Relaxed structures: I4/mmm In(110) on P2/c YTaO4(11-1)

4 cells of In(110) on 1 of YTaO4(11-1), with [1-1-1] along [101]; the film is strained by +4.3% and +0.4% in the plane and −3.8% along its normal. The learned potential PET-MAD placed the film on the substrate, for up to three pairs of terminations. DFT then relaxed up to 6 Å on each side of the interface, with the rest of the substrate held and the rest of the film rigid, and the same atoms of each slab alone.

The interface (20 In, 48 O, 12 Ta and 12 Y atoms), relaxed in r2SCAN+rVV10:
92
Lattice="6.9254 0 0 3.3242 6.6743 0 0 0 43.2" pbc="T T F"
O 7.842 4.754 6.918
O 6.844 0.859 7.219
O 4.752 5.138 7.329
O 2.736 1.313 7.652
O 5.102 2.734 8.037
Ta 6.516 4.101 8.044
Y 4.832 0.474 8.058
Y 2.997 3.63 8.12
Ta 1.298 0.176 8.174
O 7.834 3.153 9.003
O 2.851 5.718 9.141
O 6.468 5.687 9.095
O 1.205 0.606 10.136
O 4.782 0.8 10.315
O 3.305 3.152 10.339
O 6.009 3.631 10.989
Ta 9.765 6.231 11.045
Y 8.117 2.704 11.18
Y 6.298 5.941 11.316
Ta 4.661 2.43 11.412
O 8.405 5.032 11.477
O 6.339 1.227 12.145
O 4.21 5.479 12.082
O 2.941 1.342 12.306
O 4.538 2.903 13.332
O 8.066 3.018 13.492
O 6.593 5.44 13.556
Ta 2.839 1.825 14.223
O 9.335 5.884 14.176
Y 4.501 4.989 14.347
Y 6.302 1.51 14.447
O 1.468 0.616 14.618
Ta 7.964 4.674 14.571
O 4.21 1.059 15.239
O 2.738 3.481 15.302
O 6.265 3.596 15.463
O 7.863 5.157 16.488
O 4.465 5.272 16.649
O 6.593 1.02 16.712
O 2.41 1.463 17.333
Ta 6.164 4.079 17.379
Y 4.501 0.569 17.503
Y 2.701 3.764 17.604
Ta 1.039 0.254 17.728
O 4.793 2.87 17.774
O 7.534 3.313 18.395
O 6.062 5.735 18.458
O 9.589 5.85 18.619
O 0.937 0.737 19.644
O 4.466 0.862 19.808
O 3.011 3.299 19.877
O 5.738 3.729 20.473
Ta 9.472 6.337 20.546
Y 7.84 2.815 20.618
Y 6.003 6.05 20.759
Ta 4.381 2.527 20.911
O 8.119 5.138 21.013
O 6.032 1.296 21.639
O 3.9 5.601 21.606
O 2.678 1.485 21.78
O 4.359 3.03 22.829
O 7.663 3.072 22.834
O 6.259 5.603 22.942
Ta 2.578 1.938 23.712
Ta 7.642 4.694 23.832
O 9.021 6.056 23.839
Y 4.2 5.16 23.879
Y 5.988 1.634 23.959
O 1.157 0.782 24.199
O 2.442 3.642 24.572
O 3.913 1.212 24.734
O 6.369 4.018 25.041
In 6.8 0.804 27.329
In 3.663 0.941 27.316
In 3.459 4.362 27.413
In 6.53 4.5 27.444
In 1.569 2.724 29.102
In 8.616 5.989 29.72
In 5.119 2.734 29.756
In 5.001 6.309 29.771
In 3.446 1.25 31.987
In 6.908 1.25 31.987
In 3.376 4.588 31.987
In 6.839 4.588 31.987
In 1.681 2.914 34.234
In 5.143 2.914 34.234
In 5.074 6.251 34.234
In 8.537 6.251 34.234
In 3.447 1.249 36.482
In 6.909 1.249 36.482
In 3.378 4.586 36.482
In 6.84 4.586 36.482

The slab of P2/c YTaO4(11-1) alone (48 O, 12 Ta and 12 Y atoms), relaxed in r2SCAN+rVV10:
72
Lattice="6.9254 0 0 3.3242 6.6743 0 0 0 32" pbc="T T F"
O 7.842 4.754 6.941
O 6.844 0.859 7.242
O 4.752 5.138 7.352
O 2.736 1.313 7.675
Y 4.832 0.474 8.081
O 5.102 2.734 8.06
Y 2.997 3.63 8.143
Ta 6.516 4.101 8.067
Ta 1.298 0.176 8.197
O 7.834 3.153 9.026
O 6.468 5.687 9.118
O 2.851 5.718 9.164
O 1.205 0.606 10.159
O 4.782 0.8 10.338
O 3.305 3.152 10.363
O 6.009 3.631 11.013
Ta 9.765 6.231 11.068
Y 8.117 2.704 11.203
Y 6.298 5.941 11.339
Ta 4.661 2.43 11.435
O 8.405 5.032 11.5
O 4.21 5.479 12.105
O 6.339 1.227 12.168
O 2.941 1.342 12.329
O 4.538 2.903 13.355
O 8.066 3.018 13.515
O 6.593 5.44 13.579
Ta 2.839 1.825 14.246
O 9.335 5.884 14.2
Y 4.501 4.989 14.37
Y 6.302 1.51 14.471
O 1.468 0.616 14.641
Ta 7.964 4.674 14.594
O 4.21 1.059 15.262
O 2.738 3.481 15.325
O 6.265 3.596 15.486
O 7.863 5.157 16.511
O 6.593 1.02 16.735
O 4.465 5.272 16.672
O 2.41 1.463 17.356
Ta 6.164 4.079 17.402
Y 4.501 0.569 17.526
Y 2.701 3.764 17.627
Ta 1.039 0.254 17.751
O 4.793 2.87 17.797
O 7.534 3.313 18.418
O 6.062 5.735 18.481
O 9.589 5.85 18.642
O 0.937 0.737 19.668
O 4.466 0.858 19.837
O 3.002 3.292 19.901
O 5.731 3.722 20.502
Ta 9.469 6.333 20.56
Y 7.837 2.814 20.657
Y 6.012 6.053 20.788
Ta 4.367 2.525 20.936
O 8.123 5.128 20.998
O 3.9 5.608 21.635
O 6.026 1.288 21.667
O 2.672 1.48 21.833
O 4.352 3.041 22.842
O 7.658 3.072 22.88
O 6.296 5.607 22.963
Ta 2.59 1.916 23.792
Y 5.983 1.621 23.924
Ta 7.617 4.663 23.927
Y 4.218 5.135 23.86
O 9.033 6.033 23.941
O 1.149 0.779 24.318
O 2.447 3.621 24.642
O 3.959 1.222 24.75
O 6.284 4.022 25.049

The strained slab of I4/mmm In(110) alone (20 In atoms), relaxed in r2SCAN+rVV10:
20
Lattice="6.9254 0 0 3.3242 6.6743 0 0 0 22.4" pbc="T T F"
In 3.466 1.119 6.645
In 6.914 1.121 6.643
In 3.405 4.469 6.649
In 6.859 4.46 6.647
In 1.706 2.793 8.897
In 5.168 2.795 8.909
In 5.093 6.137 8.911
In 8.554 6.13 8.913
In 3.471 1.145 11.21
In 6.934 1.145 11.21
In 3.402 4.482 11.21
In 6.865 4.482 11.21
In 1.706 2.808 13.457
In 5.169 2.808 13.457
In 5.1 6.145 13.457
In 8.562 6.145 13.457
In 3.472 1.144 15.705
In 6.935 1.144 15.705
In 3.403 4.481 15.705
In 6.866 4.481 15.705
